Relaxed structures: amorphous Nb32Pb30Si7Te31 oxide

A learned potential made each cell by melting and quenching, and DFT then relaxed it at 0 K.

A cell of the glass, with its volume free (Nb12O67Pb11Si2Te11), relaxed in r2SCAN+rVV10:
103
Lattice="11.7909 0 0 0 11.7909 0 0 0 11.7909" pbc="T T T"
Te 5.394 0.108 0.067
Te 7.231 9.036 0.19
O 0.483 1.561 0.338
O 5.06 3.096 0.404
Pb 10.445 3.92 0.371
O 7.923 7.04 0.41
O 7.066 11.052 0.532
O 3.914 10.872 0.697
O 2.89 8.512 0.84
O 5.466 5.954 0.884
O 5.596 8.89 1.027
O 0.778 10.788 1.142
Nb 7.202 5.094 1.3
Pb 1.907 6.427 1.589
O 0.151 4.94 1.832
O 9.135 5.158 1.752
O 8.286 9.159 1.799
O 5.677 0.879 1.933
O 3.088 1.953 1.974
Te 9.12 7.296 2.068
Nb 4.738 2.587 2.243
Pb 11.086 0.577 2.414
O 6.575 3.958 2.629
Pb 2.441 10.509 2.719
O 10.818 2.874 2.921
O 7.524 6.68 2.921
Pb 5.053 7.575 2.958
O 4.135 4.285 3.156
Pb 7.229 11.045 3.52
O 1.188 0.585 3.745
Nb 11.479 4.476 3.683
O 9.707 10.631 3.759
O 9.61 7.87 3.988
O 2.827 8.157 3.99
O 0.72 6.184 4.148
O 0.491 9.273 4.148
Pb 8.551 2.839 4.183
O 5.405 2.302 4.27
O 9.911 4.934 4.504
O 6.024 9.152 4.526
Nb 5.385 4.404 4.634
Nb 10.524 9.334 4.707
O 4.778 11.572 4.779
O 0.693 3.383 4.998
O 5.306 6.262 4.98
O 7.2 4.311 5.193
Nb 1.544 7.579 5.165
Nb 1.092 1.593 5.316
O 8.144 0.542 5.433
O 11.048 0.717 5.389
O 3.029 1.793 5.428
Pb 8.196 6.322 5.553
Te 4.733 9.654 5.834
Te 4.819 1.283 5.892
O 2.703 6.348 6.056
O 11.433 7.817 6.22
O 4.519 4.202 6.292
O 9.485 2.622 6.433
Te 9.568 0.743 6.631
O 9.989 9.778 6.576
O 2.063 8.821 6.676
Nb 4.399 6.151 6.919
O 4.845 8.026 6.994
O 5.904 10.579 6.972
O 1.085 1.31 7.268
Si 10.816 8.654 7.483
O 8.928 5.26 7.622
O 6.312 5.974 7.598
O 3.687 0.502 7.654
Pb 10.612 3.805 8.088
Te 2.669 1.925 8.35
Te 2.021 9.691 8.357
O 3.473 5.802 8.539
O 9.844 7.889 8.533
O 0.129 9.416 8.473
Pb 6.851 9.581 8.712
O 0.374 6.68 8.835
O 7.209 3.686 8.943
Te 7.576 5.532 8.912
O 8.339 11.276 9.207
O 9.731 1.996 9.316
O 2.685 8.272 9.454
O 4.529 2.427 9.567
O 1.409 4.236 9.717
Nb 1.962 5.934 9.72
O 2.036 1.195 9.985
O 5.549 5.084 10.228
Te 10.927 7.208 10.226
Te 8.975 0.725 10.438
Nb 6 3.094 10.393
O 10.116 5.535 10.355
O 5.269 10.32 10.412
O 7.14 1.56 10.542
O 11.043 11.356 10.485
O 4.875 7.639 10.639
O 2.164 10.363 10.555
Si 4.787 6.124 11.2
Nb 3.718 9.206 11.19
O 3.196 5.727 11.328
O 0.797 6.635 11.293
Nb 0.829 11.67 11.268
Pb 2.247 2.952 11.742
O 7.584 4.027 11.678

A cell of the glass, with its volume free (Nb10O63Pb10Si3Te11), relaxed in r2SCAN+rVV10:
97
Lattice="11.7817 0 0 0 11.7817 0 0 0 11.7817" pbc="T T T"
Nb 7.932 1.279 0.159
O 3.182 3.183 0.232
O 4.03 7.229 0.243
Te 11.425 7.545 0.311
O 0.034 2.563 0.737
O 1.862 5.572 0.886
O 7.44 11.532 0.958
O 4.59 10.318 1.124
Te 4.031 1.765 1.165
O 11.481 9.307 1.214
O 2.505 0.783 1.415
O 8.221 2.407 1.538
O 10.469 6.651 1.611
Nb 3.222 6.524 1.951
O 4.618 5.279 2.093
O 2.287 10.039 2.44
O 1.302 7.573 2.452
Pb 11.2 1.502 2.91
Nb 4.356 9.838 2.902
O 3.928 2.671 2.992
O 3.999 7.915 2.964
Te 0.644 9.272 2.954
Pb 8.784 7.719 3.063
O 6.267 9.498 3.107
O 10.027 3.538 3.272
Pb 0.027 5.348 3.39
O 2.626 5.545 3.545
Te 8.261 3.021 3.597
Te 7.382 11.078 3.641
Nb 4.131 4.359 3.787
O 4.436 11.453 3.832
O 8.873 10.012 3.866
O 8.785 1.256 4.024
O 0.759 2.957 4.125
O 10.77 7.632 4.219
O 8.441 5.824 4.543
O 5.608 4.853 4.747
O 0.687 0.391 4.923
Te 2.097 2.033 5.074
O 4.065 9.31 5.183
O 1.353 9.556 5.293
O 3.099 3.813 5.385
O 6.665 10.939 5.419
O 8.452 3.373 5.586
Pb 6.094 6.901 5.581
O 1.446 6.98 5.589
Nb 4.714 11.372 5.89
O 4.947 1.401 6.008
Si 1.204 11.033 5.955
O 11.026 5.63 6.073
Te 11.137 7.56 6.114
Nb 2.841 8.207 6.084
Nb 8.856 5.312 6.26
O 2.691 11.517 6.466
O 3.942 6.779 6.563
O 9.278 7.294 6.762
O 1.517 2.4 6.86
Te 9.62 2.018 6.959
Pb 1.952 5.046 7.004
O 7.263 5.615 7.083
Pb 6.11 2.919 7.211
O 0.17 10.976 7.221
O 5.103 10.671 7.518
O 7.954 1.413 7.577
O 9.569 3.808 7.659
O 2.325 8.789 7.813
Pb 7.343 10.661 7.975
O 0.352 7.058 8.384
O 10.621 1.283 8.531
Pb 2.577 1.207 8.565
O 4.94 1.673 8.771
Si 1.246 8.27 8.943
Nb 11.232 11.201 8.987
Te 10.944 4.816 9.247
O 9.614 10.472 9.213
Te 9.418 7.975 9.268
O 9.435 5.981 9.445
O 7.623 8.279 9.436
O 0.377 9.513 9.498
O 2.911 5.141 9.924
O 1.037 2.981 9.991
O 6.495 11.472 10.014
Si 5.493 0.988 10.13
Te 4.059 7.451 10.169
O 2.184 7.821 10.218
O 10.119 3.473 10.286
O 4.529 9.237 10.257
O 0.402 0.305 10.427
O 0.107 5.369 10.829
Nb 11.293 2.021 10.903
O 4.142 0.681 11.017
O 6.445 2.054 10.963
O 9.659 0.994 11.241
Nb 1.901 4.37 11.158
O 9.781 8.096 11.21
Pb 6.471 9.64 11.552
Pb 2.592 10.706 11.764

A cell of the glass, with its volume free (Nb12O67Pb11Si2Te11), relaxed in r2SCAN+rVV10:
103
Lattice="11.9732 0 0 0 11.9732 0 0 0 11.9732" pbc="T T T"
O 11.023 1.642 0.01
O 10.52 10.748 0.018
Nb 0.96 1.598 0.217
O 7.933 6.078 0.347
O 5.839 9.635 0.297
Te 6.55 2.232 0.429
O 8.225 11.232 0.465
O 9.336 8.452 0.658
Nb 3.736 4.123 0.905
O 5.334 5.113 0.916
Nb 9.97 6.662 1.006
O 1.885 2.836 1.201
Nb 6.279 11.151 1.173
O 4.52 2.604 1.666
O 7.55 3.719 1.651
Nb 9.478 10.098 1.686
O 2.65 5.443 1.789
O 0.633 0.504 1.902
Te 7.088 5.51 1.933
O 11.546 7.053 1.946
O 7.122 1.269 1.97
Pb 1.228 8.607 2.234
O 9.912 0.015 2.375
O 11.253 9.87 2.378
Pb 9.313 2.363 2.522
O 9.172 5.718 2.528
O 7.607 10.367 2.595
O 5.057 11.374 2.574
Pb 3.384 0.879 2.721
Nb 11.626 11.713 3.293
O 6.571 8.016 3.383
Te 1.756 5.164 3.518
O 9.146 8.794 3.45
Si 7.569 9.196 3.795
O 2.024 6.972 3.949
O 0.999 10.521 4.136
O 3.371 4.363 4.164
O 6.263 4.288 4.299
O 11.686 1.222 4.471
O 4.478 1.765 4.52
Pb 10.147 7.014 4.455
Pb 6.666 0.406 4.627
O 8.963 1.855 4.698
O 10.29 11.147 4.921
Nb 4.888 3.462 5.108
Pb 5.859 6.791 5.105
O 7.199 9.923 5.181
O 1.15 5.248 5.603
O 8.157 6.827 5.651
O 0.019 8.174 5.693
Pb 1.04 2.619 5.77
Nb 9.91 0.698 5.876
O 2.269 8.951 5.888
Te 3.961 10.485 5.988
Te 0.726 10.056 6.074
Pb 8.742 4.055 6.238
Nb 1.591 7.003 6.238
O 6.45 2.442 6.286
O 2.38 11.439 6.437
O 5.267 11.76 6.513
O 10.872 2.451 6.737
O 8.294 0.341 6.8
O 4.421 4.149 6.849
O 3.423 6.963 6.82
O 6.872 5.182 7.275
O 11.14 0.082 7.444
O 6.226 7.793 7.364
Pb 7.063 10.225 7.528
Nb 8.181 7.024 7.603
O 4.229 9.547 7.614
O 9.026 8.664 7.692
Te 6.87 1.813 8.031
O 1.192 2.104 7.983
Si 5.528 4.641 7.979
O 9.45 5.688 7.958
O 0.918 6.898 7.958
O 8.443 2.79 8.172
Nb 4.491 7.681 8.335
O 0.978 9.6 8.352
Te 11.421 1.568 8.567
O 4.871 5.836 8.845
O 5.844 3.304 8.886
Te 2.658 3.043 9.437
O 3.418 1.396 9.539
O 2.909 7.78 9.511
O 7.698 6.909 9.592
Te 1.091 8.164 9.571
O 9.49 0.011 9.725
Pb 10.042 9.693 9.657
O 0.418 0.176 9.854
O 5.384 8.499 9.857
Te 2.127 11.313 10
Pb 8.757 4.882 10.137
O 7.849 9.613 10.164
O 1.149 2.728 10.571
O 1.483 9.723 10.9
Te 6.879 8.233 10.955
O 3.524 3.872 11.063
O 10.479 5.845 11.449
Nb 9.594 0.377 11.498
O 8.3 1.857 11.623
O 2.245 0.231 11.725
O 5.761 0.499 11.867

A cell of the glass, with its volume free (Nb12O67Pb11Si2Te11), relaxed in r2SCAN+rVV10:
103
Lattice="11.6913 0 0 0 11.6913 0 0 0 11.6913" pbc="T T T"
Te 8.705 0.292 0.025
O 4.302 5.11 0.158
O 4.659 9.684 0.179
Pb 8.011 7.744 0.315
O 1.002 1.035 0.387
Nb 6.279 4.54 0.488
Pb 0.088 9.908 0.45
Nb 5.586 1.33 0.631
Te 3.082 7.463 0.581
O 11.006 3.296 0.831
O 8.104 3.973 0.853
Pb 11.361 5.537 1.013
Pb 3.031 11.173 1.094
O 10.069 1.109 1.173
O 7.706 1.471 1.21
O 2.094 5.98 1.235
O 5.017 3.091 1.335
Nb 3.047 4.111 1.318
O 1.956 8.692 1.399
O 9.087 9.824 1.793
Nb 0.674 2.265 1.944
Nb 9.239 2.811 1.873
O 4.209 7.402 2.114
O 5.071 0.468 2.177
O 2.65 2.296 2.171
O 6.236 5.409 2.178
O 6.743 8.092 2.17
O 1.161 4.15 2.451
O 9.663 4.695 2.721
Te 6.374 9.83 2.764
O 0.907 0.532 2.969
O 10.91 2.465 3.225
O 3.839 4.774 3.173
O 11.498 9.691 3.324
Te 5.039 6.227 3.423
O 9.401 7.526 3.393
Nb 9.598 9.411 3.503
O 8.467 2.307 3.57
O 4.997 9.424 3.961
Pb 4.471 1.99 4.061
O 7.711 9.833 4.191
O 10.013 11.536 4.239
Nb 9.316 5.722 4.259
Te 2.326 8.573 4.55
Te 0.196 11.356 4.476
O 7.548 5.705 4.554
O 2.819 6.787 4.56
Pb 1.481 4.857 4.733
O 11.325 6.261 4.719
Nb 9.857 2.159 4.917
O 3.391 0.001 4.987
O 9.857 3.933 5.368
O 11.572 1.455 5.516
O 0.861 8.406 5.699
O 9.87 9.011 5.707
O 5.901 0.874 5.895
O 5.241 5.06 5.857
O 3.449 3.038 6.046
Te 4.509 10.626 6.048
O 3.315 9.061 6.119
Pb 7.653 8.356 6.199
O 9.303 6.485 6.257
Nb 10.984 7.4 6.31
O 8.833 1.444 6.442
Si 4.204 4.217 6.82
Nb 7.27 0.623 7.077
Te 6.936 4.658 7.054
Pb 2 1.252 7.155
O 7.455 10.543 7.343
O 0.099 6.1 7.487
O 3.163 5.12 7.699
O 0.987 10.686 7.728
O 3.638 11.209 7.683
O 5.414 3.755 7.896
O 6.811 6.316 7.867
Pb 10.489 10.526 7.975
Pb 10.562 4.241 8.215
O 10.705 8.264 8.216
O 6.796 1.372 8.739
O 1.072 3.543 8.658
O 1.689 8.172 8.676
O 7.923 3.804 8.804
Nb 2.349 9.861 8.816
O 4.239 9.038 9.158
Nb 0.119 7.085 9.401
O 1.881 1.019 9.472
Te 2.536 4.336 9.485
Pb 5.183 6.801 9.452
Si 7.436 2.544 9.696
O 10.724 5.644 9.954
O 1.778 5.961 9.995
Te 5.467 10.163 10.235
O 11.048 11.479 10.191
Te 0.313 1.432 10.345
O 6.673 8.682 10.312
O 8.733 1.782 10.407
O 1.98 10.176 10.57
O 6.33 2.912 10.843
O 11.538 8.032 10.947
O 6.706 5.971 11.095
O 4.225 0.801 11.267
O 6.723 11.526 11.467
O 2.005 3.568 11.56

A cell of the glass, with its volume free (Nb10O63Pb10Si3Te11), relaxed in r2SCAN+rVV10:
97
Lattice="11.769 0 0 0 11.769 0 0 0 11.769" pbc="T T T"
O 11.766 8.785 0.089
O 11.387 0.713 0.538
O 3.065 6.277 0.457
Te 7.097 2.245 0.608
Pb 2.31 9.027 0.587
O 2.474 0.694 0.695
O 9.046 2.224 0.659
Pb 6.763 8.218 0.774
O 9.096 8.526 0.841
Te 3.222 2.812 0.944
O 10.83 6.36 1.178
O 6.839 3.677 1.727
O 6.825 10.209 1.798
Nb 10.421 1.64 1.963
O 4.255 1.669 2.035
O 11.354 3.242 2.113
O 3.946 4.259 2.06
O 4.136 10.693 2.11
O 1.391 10.646 2.263
O 4.846 7.264 2.399
O 1.94 2.171 2.646
Nb 3.258 6.007 2.635
O 1.869 7.381 2.584
Nb 2.917 0.18 2.713
O 9.36 0.172 2.665
O 6.724 1.059 2.815
Pb 8.651 4.813 2.752
O 1.44 4.982 2.85
Nb 0.043 6.581 2.753
O 7.366 7.653 2.993
Pb 9.174 9.637 3.149
O 11.353 8.356 3.24
Nb 5.926 11.079 3.181
O 9.077 2.631 3.37
O 11.526 1.283 3.766
Te 0.958 3.308 3.839
Pb 4.915 2.977 4.045
O 10.834 5.697 4.004
Te 1.101 9.668 4.045
Te 5.811 7.515 4.053
O 4.435 0.361 4.175
Nb 8.122 1.235 4.234
O 5.352 9.349 4.215
O 3.718 5.959 4.352
O 11.226 10.575 4.488
O 7.293 11.107 4.545
O 2.07 11.395 4.461
O 7.314 5.053 4.608
O 2.633 3.202 4.861
Si 11.101 0.362 5.033
O 9.554 0.6 5.426
O 7.18 2.234 5.44
O 0.961 5.223 6.109
Pb 3.711 10.859 6.071
O 11.145 7.489 6.238
O 1.149 9.494 6.188
O 5.23 4.264 6.283
O 0.176 0.654 6.394
Te 7.047 4.491 6.368
Te 10.956 5.594 6.412
Pb 2.82 4.12 6.976
O 6.923 6.394 6.988
Si 0.059 8.739 7.117
O 7.736 9.705 7.541
Te 7.452 11.63 7.468
O 10.521 9.616 7.554
O 5.601 11.489 7.595
O 2.691 0.585 7.681
O 0.575 2.935 8.028
Nb 0.898 1.142 8.09
O 4.941 7.766 8.206
O 10.797 5.619 8.312
Te 2.903 8.069 8.301
Te 8.981 8.435 8.255
O 2.723 6.196 8.381
Si 6.243 6.846 8.428
O 0.878 8.174 8.407
O 5.213 2.499 8.687
O 5.925 5.437 9.215
O 7.819 0.227 9.259
O 7.379 7.655 9.28
O 11.517 0.396 9.435
Pb 4.26 0.517 9.403
Pb 11.103 4.001 9.746
O 9.45 9.162 9.94
O 1.944 1.622 9.962
Nb 5.43 3.742 9.959
O 3.579 4.377 10.175
O 2.958 7.918 10.193
Nb 2.565 5.912 10.499
O 0.838 5.391 10.632
O 1.802 10.563 10.607
Pb 9.517 11.379 10.654
O 7.16 3.357 10.764
Nb 1.156 0.384 11.118
O 4.833 2.655 11.539
Te 10.361 7.674 11.493

A cell of the glass, with its volume free (Nb12O66Pb10Si3Te10), relaxed in r2SCAN+rVV10:
101
Lattice="12.0269 0 0 0 12.0269 0 0 0 12.0269" pbc="T T T"
O 5.626 7.405 0.03
Pb 10.186 7.61 0.026
O 9.75 10.136 0.192
Te 5.156 2.971 0.338
O 0.916 2.093 0.431
O 6.669 10.058 0.561
O 11.173 0.327 0.798
O 5.999 4.584 0.804
Nb 1.694 3.847 0.895
Nb 9.983 4.176 0.904
O 0.351 9.441 0.94
O 3.541 3.746 1.096
O 7.511 1.293 1.477
Nb 10.978 10.676 1.748
Pb 5.636 11.729 1.71
O 7.736 6.518 1.865
O 1.206 5.155 2.029
O 8.236 3.78 2.085
O 10.779 2.729 2.197
Nb 0.138 1.475 2.298
O 10.201 5.361 2.374
O 1.534 2.603 2.691
O 10.585 8.899 2.831
O 9.497 11.283 2.763
O 0.294 11.565 2.832
Te 8.15 2.277 3.29
Nb 8.33 5.62 3.309
Te 8.073 9.987 3.491
O 6.79 11.357 3.553
O 6.374 2.613 3.714
Pb 0.082 4.745 3.896
O 0.154 6.957 3.941
O 6.638 5.533 4.199
O 11.71 1.479 4.399
O 9.3 6.894 4.405
O 6.721 8.578 4.442
Te 10.853 8.065 4.509
O 8.514 3.841 4.577
O 8.879 10.244 5.147
Te 11.522 11.879 5.339
Nb 6.54 3.993 5.427
O 4.614 4.097 5.707
O 1.722 4.524 6.048
Te 6.24 7.786 6.029
O 1.315 11.607 5.957
O 3.803 0.338 6.254
O 6.648 2.194 6.321
Te 3.326 5.273 6.547
O 1.431 7.781 6.469
O 5.165 9.271 6.546
Pb 11.901 3.041 6.848
Si 2.309 0.461 6.924
O 10.908 0.667 6.883
O 7.193 4.898 6.855
Nb 5.501 0.878 7.006
O 10.965 6.442 6.994
O 1.812 1.976 7.135
O 7.722 8.155 7.169
Pb 8.563 10.413 7.432
O 6.58 11.565 7.473
Te 3.485 9.149 7.613
Nb 0.306 7.456 7.778
O 11.075 9.037 7.84
Pb 8.964 6.31 8.16
O 4.001 7.48 8.226
O 3.664 4.543 8.275
O 2.392 11.869 8.44
O 4.904 1.702 8.524
O 1.33 6.163 8.841
O 1.531 9.022 9.028
O 4.296 10.128 9.042
Te 11.926 10.39 8.999
Pb 6.531 3.462 9.16
O 11.926 3.753 9.179
Pb 2.842 2.572 9.381
O 10.268 11.329 9.812
O 10.802 6.371 9.978
O 8.055 9.978 10.094
Nb 0.251 5.241 10.182
O 6.574 5.54 10.214
Pb 3.67 6.143 10.165
Nb 3.023 11.111 10.199
O 11.514 9.116 10.398
O 4.652 3.555 10.649
O 1.105 11.13 10.664
Pb 11.489 1.407 10.821
Si 9.136 10.874 10.904
O 3.831 0.395 11.066
O 1.948 4.507 11.063
Te 6.527 9.012 11.056
O 6.927 2.436 11.25
O 8.384 0.23 11.266
O 7.975 7.752 11.315
O 1.145 7.098 11.385
Nb 1.202 8.912 11.4
O 3.02 9.534 11.398
O 9.474 2.486 11.922
O 8.858 5.265 11.899
Si 8.105 1.615 12.01
O 11.602 4.455 11.996
Nb 6.919 6.032 11.951
